Relaxed structures: amorphous SiO2/HfO2 with an oxide layer of 75% C and 25% Sc

Each slab has the added oxide between SiO2 below and HfO2 above. Learned potentials melted, quenched and relaxed it. DFT then relaxed only its middle, for up to 12 steps.

A slab (C6Hf24O111Sc2Si24), relaxed in r2SCAN:
167
Lattice="10.5 0 0 0 10.5 0 0 0 30" pbc="T T F"
O 1.726 0.815 5.311
O 8.563 4.352 5.365
O 8.873 7.211 5.445
O 9.904 9.843 5.433
O 4.494 1.259 5.51
O 7.326 1.817 5.636
O 9.898 2.016 5.67
O 2.766 3.223 5.693
O 5.592 3.574 5.917
Si 0.227 0.651 5.974
Si 2.967 1.622 6.004
Si 8.208 5.837 6.021
O 6.58 5.995 5.974
Si 8.563 2.838 6.051
Si 5.797 2.002 6.178
O 1.761 5.754 6.197
Si 9.53 8.482 6.26
Si 2.728 4.519 6.646
Si 5.654 4.928 6.782
O 0.451 7.987 6.814
O 4.114 5.325 6.908
Si 1.43 6.865 7.348
O 8.553 8.902 7.474
O 0.432 0.506 7.589
O 2.876 1.287 7.598
O 8.64 5.703 7.592
O 5.712 1.647 7.749
O 8.455 3.114 7.665
O 2.737 7.598 7.979
O 2.188 3.916 8.062
O 6.353 4.644 8.228
Si 7.969 4.474 8.439
Si 1.719 0.686 8.573
O 0.811 6.047 8.6
O 6.681 10.021 8.891
Si 8.082 9.222 8.971
Si 5.958 0.935 9.151
O 2.187 9.79 9.222
Si 1.647 4.828 9.269
Si 2.797 8.327 9.424
O 7.904 7.831 9.793
O 9.112 10.148 9.844
O 1.379 1.601 9.867
O 4.34 8.268 9.94
O 4.605 0.678 10.021
O 8.354 4.487 9.983
O 6.874 1.913 10.062
O 2.933 5.315 10.159
O 0.607 4.155 10.272
O 1.944 7.625 10.648
Si 2.599 6.321 11.41
Si 7.76 7.724 11.414
Si 1.365 1.401 11.489
Si 4.713 8.197 11.53
Si 9.254 10.28 11.47
Si 4.34 0.604 11.631
Si 8.232 4.667 11.587
Si 7.009 1.93 11.678
O 0.273 0.233 11.835
O 6.275 8.179 11.809
Si 0.615 4.23 11.89
O 7.815 6.19 11.886
O 8.237 0.929 12.05
O 2.882 1.162 11.98
O 8.821 8.803 12.05
O 7.255 3.474 12.132
O 3.924 6.902 12.156
O 4.234 9.589 12.191
O 5.597 1.397 12.321
O 1.004 2.736 12.338
O 9.62 4.495 12.377
O 1.586 5.468 12.357
O 4.082 3.967 13.203
C 4.819 3.954 14.112
O 5.476 8.792 14.788
O 5.548 3.938 15.031
C 4.408 9.21 14.986
O 7.669 6.073 15.184
O 3.353 9.644 15.188
O 0.59 0.622 15.562
O 9.598 5.114 15.879
C 8.362 5.326 15.967
O 4.331 6.603 16.149
O 2.09 6.732 16.147
O 5.546 1.11 16.152
C 1.416 0.989 16.27
C 3.151 6.13 16.418
C 6.65 1.205 16.48
O 7.769 1.306 16.794
Hf 6.341 6.575 16.803
O 2.268 1.407 16.961
O 7.647 4.857 16.976
O 3.049 4.98 17.002
O 7.324 8.162 17.041
Sc 0.532 5.541 17.372
O 9.515 6.251 18.549
O 1.077 3.956 18.554
O 6.728 6.408 18.792
O 4.072 9.913 18.838
O 9.261 10.105 18.776
O 6.675 2.919 18.93
O 9.22 2.972 18.856
O 1.559 6.619 18.857
O 4.07 6.614 18.891
O 1.576 9.954 18.931
O 6.787 10.117 18.909
O 3.732 2.956 18.96
Hf 8.015 8.465 18.953
Hf 2.955 1.094 19.225
Sc 8.069 4.649 19.176
Hf 2.904 4.831 19.18
Hf 8.095 1.324 19.282
Hf 2.876 8.274 19.355
Hf 0.146 3.156 20.321
Hf 0.131 10.014 20.34
Hf 5.39 3.013 20.418
Hf 0.132 6.492 20.377
Hf 5.48 6.489 20.436
O 9.551 8.216 20.394
Hf 5.48 9.977 20.424
O 4.33 4.784 20.639
O 4.335 1.184 20.662
O 9.589 1.283 20.669
O 1.607 1.437 20.665
O 9.526 4.799 20.689
O 6.86 8.251 20.726
O 6.812 4.787 20.85
O 4.303 8.27 20.779
O 6.848 1.26 20.901
O 1.63 4.801 20.85
O 1.563 8.257 20.883
O 0.45 3.033 22.509
O 5.7 3.033 22.515
O 0.448 6.535 22.511
O 5.698 6.536 22.515
O 0.448 10.033 22.51
O 5.697 10.034 22.516
O 2.979 3.034 22.709
O 8.227 3.035 22.712
O 2.977 6.534 22.709
O 8.225 6.537 22.713
O 2.976 10.034 22.71
O 8.225 10.035 22.713
Hf 1.865 1.285 22.993
Hf 7.114 1.285 23.001
Hf 1.866 4.782 22.994
Hf 7.115 4.785 22.999
Hf 1.864 8.284 22.994
Hf 7.112 8.286 23.003
Hf 4.451 3.033 24.099
Hf 9.703 3.034 24.097
Hf 4.448 6.533 24.1
Hf 9.701 6.535 24.097
Hf 4.448 10.034 24.1
Hf 9.701 10.034 24.097
O 0.496 1.285 24.465
O 3.303 1.285 24.523
O 5.745 1.284 24.472
O 8.556 1.285 24.526
O 0.497 4.782 24.465
O 3.304 4.784 24.523
O 5.745 4.784 24.47
O 8.557 4.787 24.525
O 0.496 8.285 24.468
O 3.303 8.284 24.521
O 5.744 8.284 24.475
O 8.556 8.286 24.526

A slab (C6Hf24O111Sc2Si24), relaxed in r2SCAN:
167
Lattice="10.5 0 0 0 10.5 0 0 0 30" pbc="T T F"
O 0.976 9.902 5.349
O 9.453 1.031 5.357
O 2.692 1.472 5.37
O 3.424 9.337 5.542
O 3.265 4.152 5.592
O 4.354 6.725 5.615
O 9.105 8.671 5.556
O 8.498 3.562 5.739
Si 9.963 10.041 5.869
O 0.69 3.065 5.988
O 5.934 4.643 6.027
Si 2.359 10.477 5.964
Si 2.338 2.895 6.12
O 8.193 6.123 6.083
Si 9.647 2.476 6.152
Si 4.397 5.188 6.23
Si 4.208 8.184 6.362
Si 7.524 4.675 6.467
O 5.645 8.907 6.641
Si 8.807 7.499 6.689
O 9.979 10.101 7.491
O 2.252 0.192 7.596
O 10.143 7.243 7.552
O 9.347 2.107 7.715
O 2.799 2.696 7.676
O 3.351 7.867 7.715
O 7.481 0.161 7.843
O 3.961 5.355 7.799
O 7.769 8.031 7.796
Si 6.704 9.219 7.826
O 7.533 4.379 8.054
Si 9.003 0.622 8.272
Si 2.952 1.328 8.541
Si 3.072 6.487 8.551
O 1.5 6.109 8.684
O 4.458 0.77 8.805
Si 0.216 6.996 9.016
O 5.871 9.043 9.183
Si 7.307 4.121 9.662
O 9.331 0.606 9.825
O 2.145 1.582 9.911
O 0.498 8.347 9.869
Si 5.017 10.189 9.917
O 6.687 2.652 10.001
O 9.841 6.048 9.967
O 3.492 6.768 10.064
O 6.337 5.286 10.339
O 8.741 3.904 10.42
O 1.018 3.991 10.506
O 3.827 9.412 10.682
Si 10.083 4.696 10.817
O 6.018 0.344 10.969
Si 1.663 2.597 11.088
Si 3.561 7.905 11.213
Si 9.675 0.866 11.384
Si 6.718 1.731 11.366
Si 0.551 8.562 11.488
O 0.315 1.962 11.752
Si 5.66 5.824 11.754
O 4.896 7.276 11.945
O 2.082 8.107 11.934
O 10.445 10.011 11.872
O 8.217 1.363 11.96
O 2.961 2.804 12.035
O 9.971 7.606 12.229
O 5.73 2.429 12.427
O 4.644 4.749 12.367
O 10.07 5.004 12.425
O 7.086 6.02 12.604
Si 4.353 3.214 12.838
Si 9.886 6.376 13.234
C 7.314 5.894 13.909
O 8.567 6.31 14.21
O 0.544 6.759 14.319
O 4.157 3.01 14.405
O 4.124 0.263 14.532
O 6.571 5.476 14.738
O 1.969 5.216 15.082
C 1.34 6.284 15.239
O 3.698 8.635 15.226
C 3.54 9.892 15.238
O 6.89 9.359 15.294
Hf 3.76 1.887 15.996
C 6.504 8.502 15.969
O 1.77 2.451 16.051
O 2.718 10.367 16.169
O 1.443 6.972 16.31
O 6.129 7.616 16.648
C 0.678 2.229 16.693
O 0.26 1.053 16.951
O 9.114 7.997 17.01
O 0.027 3.262 17.105
Sc 2.735 5.106 17.073
O 4.955 0.946 17.24
O 4.123 3.643 17.218
Sc 2.725 8.45 17.154
C 9.228 6.873 17.273
O 9.318 5.734 17.502
O 3.771 6.654 17.68
O 6.91 2.445 18.644
O 4.034 9.101 18.581
O 1.479 9.187 18.625
O 1.49 5.206 18.662
Hf 5.371 3.754 18.849
O 6.307 5.638 18.844
O 1.685 2.129 18.922
O 6.517 9.034 18.903
Hf 0.318 0.356 18.964
Hf 5.234 7.407 18.99
Hf 5.273 0.26 19.063
Hf 0.171 3.673 19.156
O 9.193 9.932 19.396
O 9.694 1.937 19.677
O 4.649 2.096 19.673
O 8.976 4.249 20.043
O 3.783 4.292 20.085
O 8.822 7.232 20.101
Hf 7.831 2.279 20.338
Hf 2.395 5.702 20.437
Hf 7.665 5.703 20.422
O 3.75 7.259 20.352
Hf 2.553 9.011 20.365
Hf 7.878 8.95 20.383
Hf 2.859 2.101 20.489
O 3.774 0.145 20.553
O 6.764 0.457 20.732
O 1.26 0.305 20.824
O 1.272 3.862 20.905
O 6.523 3.857 20.875
O 1.29 7.397 20.924
O 6.351 7.36 20.88
O 2.423 2.125 22.525
O 7.674 2.124 22.526
O 2.423 5.619 22.523
O 7.672 5.621 22.528
O 2.421 9.124 22.52
O 7.67 9.122 22.525
O 5.145 2.12 22.714
O 10.395 2.127 22.721
O 5.144 5.617 22.719
O 10.393 5.623 22.719
O 5.143 9.118 22.717
O 10.393 9.124 22.721
Hf 1.009 0.375 23.007
Hf 6.26 0.37 23.007
Hf 1.012 3.875 23.009
Hf 6.263 3.869 23.008
Hf 1.007 7.373 23.004
Hf 6.258 7.369 23.008
Hf 3.677 2.119 24.108
Hf 8.926 2.124 24.112
Hf 3.674 5.616 24.108
Hf 8.925 5.621 24.112
Hf 3.672 9.118 24.106
Hf 8.922 9.122 24.111
O 2.379 0.37 24.48
O 4.821 0.369 24.53
O 7.628 0.372 24.483
O 10.07 0.374 24.532
O 2.382 3.873 24.484
O 4.824 3.865 24.533
O 7.631 3.872 24.484
O 10.074 3.875 24.537
O 2.378 7.374 24.476
O 4.819 7.367 24.532
O 7.627 7.375 24.483
O 10.07 7.371 24.533

A slab (C6Hf24O111Sc2Si24), relaxed in r2SCAN:
167
Lattice="10.5 0 0 0 10.5 0 0 0 30" pbc="T T F"
O 9.097 1.572 5.245
O 8.231 4.339 5.334
O 7.171 6.848 5.335
O 8.261 9.441 5.391
O 0.413 10.182 5.635
Si 9.341 0.075 5.896
Si 8.939 3.014 6.037
O 5.529 4.785 6.006
Si 7.1 5.345 6.016
Si 7.196 8.347 6.023
O 5.653 8.899 6.041
O 3.192 10.084 5.986
O 5.599 0.946 6.22
O 10.487 3.394 6.548
O 2.897 3.779 6.459
Si 4.717 10.113 6.606
Si 1.708 10.411 6.618
O 1.726 1.472 7.057
O 7.702 2.66 7.061
Si 1.526 3.075 7.122
Si 4.393 4.19 7.064
Si 6.295 1.896 7.358
O 9.164 0.213 7.514
O 7.541 5.536 7.575
O 7.702 8.119 7.553
O 5.116 2.912 7.76
O 1.435 9.415 7.875
O 4.487 10.1 8.215
O 4.138 5.215 8.297
O 6.744 0.899 8.549
Si 7.386 6.855 8.519
O 1.603 3.578 8.655
Si 8.28 0.438 8.835
O 5.848 6.997 9.018
O 9.008 1.704 9.52
Si 1.528 9.274 9.467
Si 4.988 5.74 9.581
O 8.412 6.737 9.745
Si 4.361 10.001 9.825
O 8.181 9.745 9.91
O 3.041 9.081 10.015
O 0.857 0.103 10.138
O 0.745 7.998 10.073
Si 1.3 3.794 10.21
O 5.999 4.586 10.173
O 5.636 9.351 10.53
O 4.036 0.907 10.583
O 10.262 3.617 10.662
O 1.723 5.261 10.691
O 4.082 6.274 10.801
Si 9.223 2.408 10.932
O 2.274 2.783 10.965
Si 7.122 9.54 11.158
Si 8.394 6.841 11.368
O 7.813 3.004 11.471
Si 6.822 4.286 11.555
Si 0.584 0.234 11.749
Si 3.087 1.615 11.682
Si 2.793 5.91 11.705
Si 0.621 7.81 11.693
O 7.571 8.138 11.831
O 9.916 1.345 11.973
O 7.694 5.549 11.985
O 9.89 6.821 11.968
O 7.167 0.214 12.217
O 2.008 7.2 12.307
O 0.25 9.263 12.331
O 2.001 0.661 12.399
O 5.783 4.088 12.758
O 3.942 2.289 12.868
O 3.256 4.902 12.901
Si 4.33 3.776 13.335
O 4.717 7.563 13.768
C 4.024 8.465 14.022
Sc 7.2 0.826 14.072
O 8.716 3.831 14.342
O 3.325 9.353 14.27
C 9.814 4.132 14.57
O 0.405 4.463 14.787
O 5.959 2.206 14.896
O 4.402 3.784 15.007
O 10.405 7.706 14.984
O 6.332 9.807 15.095
O 8.692 1.014 15.198
C 5.222 2.914 15.623
C 10.356 7.199 16.012
O 3.122 6.462 16.061
C 6.185 9.684 16.346
C 4.205 6.307 16.418
O 5.309 6.149 16.776
O 5.19 2.867 16.867
O 5.104 9.254 16.864
O 10.285 6.635 17.036
Hf 8.937 0.845 17.092
O 10.275 9.902 17.182
O 7.122 9.987 17.206
O 10.053 2.436 17.444
O 7.44 1.598 18.594
O 4.285 4.5 18.82
O 1.811 7.926 18.793
O 4.82 0.84 18.932
O 1.907 0.957 18.855
O 6.857 4.471 18.878
O 6.928 7.708 18.88
O 4.421 7.789 18.876
Hf 0.706 9.67 18.891
Hf 5.572 2.756 18.958
O 1.345 4.426 19.011
Hf 5.622 9.426 18.95
Hf 0.513 2.525 19.139
Sc 0.522 6.386 19.23
Hf 5.511 6.096 19.257
O 9.871 0.6 19.562
O 9.893 8.325 19.642
O 9.25 5.947 20.043
O 9.404 2.938 20.34
Hf 3.222 0.879 20.41
Hf 8.171 1.142 20.378
Hf 2.924 4.403 20.38
Hf 8.078 4.411 20.447
Hf 8.193 7.773 20.379
Hf 3.053 7.922 20.431
O 4.173 2.704 20.5
O 4.311 9.585 20.606
O 7.199 9.741 20.587
O 4.14 6.126 20.747
O 1.708 2.63 20.916
O 6.806 2.684 20.873
O 6.83 6.144 20.929
O 1.624 6.25 20.889
O 1.744 9.678 20.854
O 2.812 0.93 22.534
O 8.064 0.938 22.541
O 2.814 4.434 22.535
O 8.065 4.428 22.54
O 2.814 7.932 22.539
O 8.063 7.932 22.54
O 0.285 0.932 22.729
O 5.536 0.933 22.73
O 0.287 4.433 22.732
O 5.537 4.431 22.733
O 0.285 7.933 22.733
O 5.537 7.931 22.734
Hf 1.401 2.683 23.016
Hf 6.654 2.682 23.026
Hf 1.402 6.183 23.021
Hf 6.651 6.181 23.023
Hf 1.401 9.682 23.02
Hf 6.651 9.684 23.021
Hf 4.065 0.931 24.119
Hf 9.317 0.932 24.124
Hf 4.064 4.43 24.122
Hf 9.317 4.431 24.125
Hf 4.066 7.931 24.123
Hf 9.316 7.932 24.123
O 2.771 2.683 24.489
O 5.212 2.68 24.548
O 8.022 2.685 24.503
O 10.465 2.681 24.544
O 2.771 6.183 24.496
O 5.212 6.18 24.547
O 8.022 6.183 24.496
O 10.463 6.182 24.547
O 2.771 9.686 24.494
O 5.212 9.681 24.545
O 8.021 9.686 24.494
O 10.463 9.682 24.547

A slab (C6Hf24O111Sc2Si24), relaxed in r2SCAN:
167
Lattice="10.5 0 0 0 10.5 0 0 0 30" pbc="T T F"
O 8.393 4.509 5.184
O 8.244 7.063 5.174
O 7.973 9.884 5.258
O 0.347 5.81 5.395
O 7.394 2.097 5.526
O 5.726 4.216 5.659
O 3.001 4.612 5.688
Si 9.213 5.822 5.71
O 9.852 1.128 5.862
Si 8.248 0.815 6.035
Si 7.237 3.66 5.963
Si 8.273 8.459 6.015
O 0.649 3.451 6.106
Si 1.443 4.853 6.198
O 4.195 2.248 6.295
Si 4.308 3.884 6.382
O 9.821 8.393 6.452
Si 0.405 1.994 6.742
O 1.873 1.411 6.993
O 9.158 5.789 7.337
O 1.326 9.439 7.262
Si 3.43 1.327 7.383
O 7.431 8.527 7.431
O 3.8 10.243 7.487
O 7.784 0.582 7.588
O 7.485 3.846 7.575
O 1.698 5.361 7.729
Si 0.031 8.687 7.855
O 4.382 4.26 7.986
O 3.086 7.684 8.049
O 10.147 2.132 8.138
Si 2.68 9.255 8.11
Si 8.338 4.94 8.433
Si 7.905 9.722 8.469
Si 1.965 6.646 8.668
O 0.535 7.417 8.725
O 9.495 9.501 8.799
O 3.798 1.893 8.855
Si 4.123 3.444 9.366
O 7.376 5.798 9.395
O 9.368 4.171 9.453
Si 9.744 2.596 9.609
O 2.291 9.573 9.663
O 7.016 10.068 9.784
O 8.433 1.789 10.068
O 5.285 4.306 10.121
O 2.509 6.188 10.116
O 2.984 3.504 10.504
Si 6.295 5.502 10.572
Si 7.286 0.881 10.725
O 0.42 2.224 10.653
O 5.754 7 10.899
O 6.077 1.933 11.062
Si 2.357 9.312 11.268
O 3.967 9.138 11.569
Si 2.501 6.451 11.734
O 1.673 7.889 11.796
O 1.49 0.039 11.913
O 6.854 4.645 11.859
O 7.853 0.289 12.125
Si 0.842 1.543 12.07
Si 3.003 3.602 12.125
Si 4.958 7.885 12.057
Si 6.159 3.175 12.188
O 2.193 5.006 12.431
O 3.883 6.757 12.512
O 4.574 3.413 12.642
O 2.047 2.428 12.72
O 9.884 6.154 12.775
C 9.487 7.234 12.789
O 9.085 8.334 12.754
O 9.983 1.602 12.992
O 7.312 2.574 13.22
O 5.939 8.403 13.179
Si 8.391 1.335 13.27
O 5.125 0.69 14.341
Sc 7.385 8.985 14.373
C 4.071 0.232 14.531
O 8.215 0.475 14.623
O 3.031 10.266 14.734
O 3.458 3.875 15.327
O 8.271 7.576 15.286
C 3.602 5.001 15.581
O 3.732 6.125 15.832
O 8.07 3.023 15.986
O 0.646 4.672 16.141
O 6.857 9.527 16.335
C 6.957 3.475 16.391
O 6.645 4.689 16.52
Hf 7.66 0.932 16.605
C 0.865 3.619 16.552
O 6.089 2.517 16.731
O 1.126 2.54 16.928
Hf 7.99 7.798 17.215
O 9.316 0.699 17.485
O 5.914 7.362 17.607
O 9.864 8.063 17.929
Hf 5.277 9.285 18.288
O 4.13 0.6 18.396
O 6.603 0.648 18.36
O 4.44 4.184 18.445
O 1.454 0.201 18.476
Hf 6.028 5.519 18.453
O 3.404 8.464 18.493
O 9.815 3.504 18.654
Hf 5.291 2.283 18.823
O 7.987 6.235 18.785
Hf 1.06 8.753 18.76
Hf 10.395 1.637 18.9
O 1.39 6.649 18.884
O 7.579 8.956 18.928
O 6.918 3.79 19.188
O 1.658 4.504 19.29
C 0.973 5.574 19.405
Hf 2.805 0.578 19.984
O 8.755 1.678 20.054
O 3.609 2.44 20.086
Hf 8.683 4.009 20.113
Hf 7.459 0.156 20.224
O 10.392 5.594 20.152
O 5.056 5.942 20.193
Hf 8.727 7.654 20.192
O 10.17 9.285 20.181
Hf 3.526 4.462 20.295
O 5.242 9.263 20.252
Sc 3.699 7.75 20.429
O 1.138 1.647 20.586
O 6.075 1.73 20.558
O 2.131 9.177 20.639
O 2.595 6.092 21.129
O 7.756 8.879 21.431
O 7.915 6.228 21.529
O 9.588 3.485 21.937
O 10.137 7.454 21.862
O 4.47 3.881 22.134
O 7.1 0.499 22.243
Hf 0.395 9.411 22.208
O 4.487 0.501 22.294
O 9.807 0.604 22.271
O 6.998 3.946 22.252
O 4.537 7.351 22.258
O 1.715 3.974 22.477
Hf 1.046 5.97 22.459
Hf 5.977 2.228 22.629
Hf 0.645 2.172 22.736
Hf 6.083 5.761 22.659
O 1.787 0.315 22.801
O 1.809 7.918 23.007
Hf 5.884 9.44 22.972
Hf 8.658 7.182 23.331
O 6.683 7.709 23.461
Hf 8.569 3.874 23.655
O 9.962 5.607 23.667
Hf 8.437 0.561 23.808
Hf 3.263 3.977 23.779
O 9.397 9.082 23.77
Hf 3.363 0.697 23.94
Hf 3.503 7.323 23.916
O 7.331 2.313 24.138
O 4.61 2.298 24.17
O 7.532 5.548 24.157
O 4.688 5.589 24.178
O 2.234 5.732 24.22
O 9.806 2.231 24.289
O 2.132 2.307 24.342
O 4.064 9.278 24.365
O 6.821 10.118 24.547

A slab (C6Hf24O111Sc2Si24), relaxed in r2SCAN:
167
Lattice="10.5 0 0 0 10.5 0 0 0 30" pbc="T T F"
O 4.413 2.258 5.261
O 3.94 5.146 5.311
O 2.058 3.404 5.45
O 4.41 7.723 5.565
O 2.868 0.084 5.722
O 1.858 6.798 5.72
O 5.436 10.142 5.652
Si 3.628 3.621 5.795
O 9.622 7.086 5.769
O 7.02 7.79 5.927
Si 4.308 0.776 6.01
O 0.536 1.276 5.958
Si 3.434 6.524 6.047
O 0.703 9.109 6.139
Si 5.616 8.594 6.216
O 10.113 3.799 6.291
Si 0.883 2.815 6.379
O 7.891 5.193 6.4
Si 0.564 7.515 6.397
Si 8.194 6.815 6.521
Si 1.424 10.497 6.458
O 8.135 2.381 7.112
Si 8.693 3.921 7.064
O 3.928 3.719 7.384
O 4.317 1.161 7.601
O 3.536 6.479 7.657
O 5.439 8.671 7.833
O 1.507 2.741 7.895
O 0.491 7.145 7.993
O 1.609 0.13 8.08
O 6.822 0.281 8.129
O 8.406 7.182 8.101
Si 4.563 2.6 8.338
Si 7.302 1.797 8.396
O 6.127 2.892 8.436
O 8.848 4.271 8.625
Si 1.221 1.483 8.882
Si 9.74 7.282 9.04
Si 6.03 9.64 8.983
O 10.133 1.545 9.078
Si 3.659 6.545 9.239
O 5.239 6.565 9.713
O 9.842 8.738 9.75
O 7.82 1.716 9.944
O 4.087 2.654 9.853
O 3.046 5.211 9.938
O 2.777 7.766 9.895
O 7.079 8.931 9.989
O 4.821 10.147 9.956
Si 8.823 4.688 10.174
O 9.688 6.093 10.182
O 1.859 1.582 10.367
Si 9.345 1.792 10.461
O 7.304 5.003 10.672
O 9.486 3.375 10.968
Si 6.032 5.965 11.02
Si 3.171 2.225 11.092
Si 9.972 9.341 11.258
O 9.835 0.501 11.366
Si 3.272 5.101 11.548
Si 2.371 7.969 11.475
Si 7.102 8.709 11.602
Si 4.564 10.129 11.575
O 0.911 8.698 11.751
O 2.797 3.58 11.943
O 4.877 5.189 11.869
O 6.605 7.198 11.903
O 3.934 1.086 11.961
O 3.507 8.986 12.039
O 2.506 6.449 12.147
O 8.649 8.855 12.093
O 6.021 9.766 12.24
O 8.47 2.261 13.618
C 9.445 2.326 14.226
O 10.444 2.397 14.827
O 3.679 4.136 14.888
O 7.361 9.851 15.01
O 2.115 8.985 15.274
C 6.42 9.291 15.393
O 4.334 1.309 15.538
C 2.936 3.609 15.597
O 7.462 6.466 15.669
O 6.168 2.604 15.774
O 5.487 8.703 15.761
C 5.373 1.591 16.101
C 2.126 9.802 16.082
O 2.126 3.169 16.328
C 6.541 6.11 16.266
O 5.591 5.732 16.837
O 2.093 0.158 16.876
O 5.898 0.914 17.135
O 8.983 3.894 17.135
O 9.122 1.267 17.265
Hf 7.509 2.518 17.345
Sc 0.057 2.733 17.297
O 6.796 3.857 18.678
O 0.594 4.118 18.751
O 0.565 1.563 18.915
O 3.812 4.201 18.94
O 0.392 9.529 18.931
O 3.868 9.461 18.905
O 7.403 9.477 18.86
O 3.837 1.429 19.036
O 7.361 6.489 18.971
O 0.457 6.651 18.957
O 3.836 6.677 19.001
O 7.396 1.468 19.125
Sc 9.239 5.453 19.103
Hf 5.58 0.132 19.23
Hf 9.133 0.129 19.219
Hf 2.17 0.119 19.35
Hf 5.526 5.403 19.306
Hf 2.15 5.411 19.392
O 9.057 3.896 20.391
Hf 7.411 7.995 20.395
Hf 0.375 2.826 20.503
Hf 3.848 2.813 20.481
Hf 0.348 8.044 20.451
Hf 3.897 8.074 20.471
Hf 7.268 2.885 20.553
O 2.135 9.179 20.748
O 5.657 9.175 20.663
O 9.112 9.155 20.675
O 2.091 3.968 20.821
O 5.575 4.023 20.841
O 2.104 1.413 20.95
O 5.61 1.426 20.904
O 9.248 1.374 20.892
O 9.163 6.648 20.881
O 5.617 6.677 20.921
O 2.127 6.67 20.965
O 0.379 2.561 22.599
O 3.88 2.559 22.597
O 7.381 2.558 22.597
O 0.379 7.811 22.607
O 3.879 7.809 22.601
O 7.384 7.808 22.604
O 0.382 0.034 22.796
O 3.882 0.033 22.794
O 7.385 0.032 22.797
O 0.381 5.285 22.799
O 3.88 5.285 22.798
O 7.383 5.283 22.797
Hf 2.132 1.148 23.082
Hf 5.634 1.146 23.081
Hf 9.133 1.148 23.083
Hf 2.131 6.4 23.09
Hf 5.633 6.397 23.088
Hf 9.132 6.399 23.091
Hf 0.381 3.812 24.185
Hf 3.881 3.809 24.183
Hf 7.382 3.809 24.183
Hf 0.382 9.064 24.189
Hf 3.882 9.062 24.186
Hf 7.384 9.062 24.187
O 2.134 2.517 24.553
O 5.631 2.517 24.551
O 9.129 2.516 24.556
O 2.13 4.958 24.613
O 5.631 4.958 24.611
O 9.132 4.957 24.613
O 2.137 7.768 24.561
O 5.629 7.769 24.556
O 9.13 7.766 24.565
O 2.131 10.21 24.609
O 5.633 10.21 24.608
O 9.134 10.208 24.612
